Relaxed surfaces of La2Si3 (Cmcm)

Miller indices refer to the conventional cell with roughly a = 4.4 Å, b = 25.8 Å, c = 4.1 Å. A slab's termination, or an adsorbate's site, needn't be the most stable one. Unless it was free, the lattice is the bulk crystal's, which may come from another functional.

A (010) slab (4 La and 6 Si atoms), relaxed in RPBE:
10
Lattice="4.0827 0 0 0 4.5575 0 0 0 25.8851" pbc="T T F"
La 1.021 0 7.858
Si 3.062 2.279 8.553
Si 1.021 2.279 9.927
La 3.062 0 11.185
Si 1.021 2.279 12.335
Si 3.062 2.279 13.55
La 1.021 0 14.7
Si 3.062 2.279 15.958
Si 1.021 2.279 17.332
La 3.062 0 18.027
